Relaxed crystal structures

RaLaMn2O6 (P4/mmm), relaxed in r2SCAN:
{"group": "P4/mmm", "cell": {"a": 3.937, "c": 7.849}, "sites": [["Ra", "1a", 0, 0, 0], ["La", "1b", 0, 0, 0.5], ["Mn", "2h", 0.5, 0.5, 0.255], ["O", "1c", 0.5, 0.5, 0], ["O", "1d", 0.5, 0.5, 0.5], ["O", "4i", 0, 0.5, 0.2733]]}

RaMn2ThO6 (P4/mmm), relaxed in r2SCAN:
{"group": "P4/mmm", "cell": {"a": 3.965, "c": 7.917}, "sites": [["Ra", "1a", 0, 0, 0], ["Th", "1b", 0, 0, 0.5], ["Mn", "2h", 0.5, 0.5, 0.2562], ["O", "1c", 0.5, 0.5, 0], ["O", "1d", 0.5, 0.5, 0.5], ["O", "4i", 0, 0.5, 0.288]]}

RaMn2ThO6 (Pmc21), relaxed in r2SCAN:
{"group": "Pmc2_1", "cell": {"a": 7.938, "b": 5.621, "c": 5.628}, "sites": [["Ra", "2a", 0, 0.7454, 0.005], ["Th", "2b", 0.5, 0.7444, 0.9726], ["Mn", "4c", 0.2554, 0.2527, -0.0012], ["O", "2a", 0, 0.7697, 0.5002], ["O", "2b", 0.5, 0.6916, 0.5148], ["O", "4c", 0.2649, 0.4837, 0.2684], ["O", "4c", 0.3069, 0.0138, 0.7338]]}

RaYMn2O5 (P4/mmm), relaxed in r2SCAN:
{"group": "P4/mmm", "cell": {"a": 3.95, "c": 7.59}, "sites": [["Ra", "1a", 0, 0, 0], ["Y", "1b", 0, 0, 0.5], ["Mn", "2h", 0.5, 0.5, 0.2699], ["O", "1c", 0.5, 0.5, 0], ["O", "4i", 0, 0.5, 0.3152]]}

RaMn2ThO6 (P4/mmm), relaxed in r2SCAN+U:
{"group": "P4/mmm", "cell": {"a": 3.974, "c": 7.946}, "sites": [["Ra", "1a", 0, 0, 0], ["Th", "1b", 0, 0, 0.5], ["Mn", "2h", 0.5, 0.5, 0.2561], ["O", "1c", 0.5, 0.5, 0], ["O", "1d", 0.5, 0.5, 0.5], ["O", "4i", 0, 0.5, 0.2888]]}

RaMn2O4 (Cmmm), relaxed in r2SCAN:
{"group": "Cmmm", "cell": {"a": 4.041, "b": 13.062, "c": 3.647}, "sites": [["Ra", "2d", 0, 0, 0.5], ["Mn", "4i", 0.5, 0.1778, 0], ["O", "4i", 0, 0.1688, 0], ["O", "4j", 0.5, 0.1378, 0.5]]}

SrMn2O4 (Cmmm), relaxed in r2SCAN:
{"group": "Cmmm", "cell": {"a": 3.983, "b": 11.781, "c": 3.64}, "sites": [["Sr", "2d", 0, 0, 0.5], ["Mn", "4i", 0.5, 0.1697, 0], ["O", "4i", 0, 0.1565, 0], ["O", "4j", 0.5, 0.1285, 0.5]]}

RaYMn2O5 (P2221), relaxed in r2SCAN:
{"group": "P222_1", "cell": {"a": 5.589, "b": 7.854, "c": 5.627}, "sites": [["Ra", "2a", 0.2554, 0, 0], ["Y", "2b", 0.2815, 0.5, 0], ["Mn", "4e", 0.7544, 0.2612, 1.0151], ["O", "2a", 0.7359, 0, 0], ["O", "2b", 0.8724, 0.5, 0], ["O", "2c", 0, 0.2367, 0.25], ["O", "2d", 0.5, 0.3241, 0.25], ["O", "2d", 0.5, 0.6914, 0.25]]}

RaMn3O6 (Cmcm), relaxed in r2SCAN:
{"group": "Cmcm", "cell": {"a": 8.488, "b": 5.298, "c": 12.661}, "sites": [["Ra", "4c", 0, 0.6535, 0.25], ["Mn", "4a", 0, 0, 0], ["Mn", "8e", 0.3279, 0, 0], ["O", "8f", 0, 0.3262, 0.0725], ["O", "16h", 0.336, 0.3701, 0.0858]]}

RaLaMn2O5 (Pmc21), relaxed in r2SCAN:
{"group": "Pmc2_1", "cell": {"a": 3.803, "b": 5.891, "c": 11.438}, "sites": [["Ra", "2b", 0.5, 0.073, 0.372], ["La", "2b", 0.5, 0.432, 0.6462], ["Mn", "2a", 0, 0.0462, 0.1303], ["Mn", "2a", 0, 0.4375, 0.8801], ["O", "2a", 0, 0.6415, 0.0084], ["O", "2a", 0, 0.7926, 0.2566], ["O", "2a", 0, 0.672, 0.7348], ["O", "2b", 0.5, 0.0216, 0.1043], ["O", "2b", 0.5, 0.4209, 0.8813]]}

RaCo2ThO6 (P4/mmm), no spin, relaxed in r2SCAN:
{"group": "P4/mmm", "cell": {"a": 3.85, "c": 7.776}, "sites": [["Ra", "1a", 0, 0, 0], ["Th", "1b", 0, 0, 0.5], ["Co", "2h", 0.5, 0.5, 0.2526], ["O", "1c", 0.5, 0.5, 0], ["O", "1d", 0.5, 0.5, 0.5], ["O", "4i", 0, 0.5, 0.2874]]}
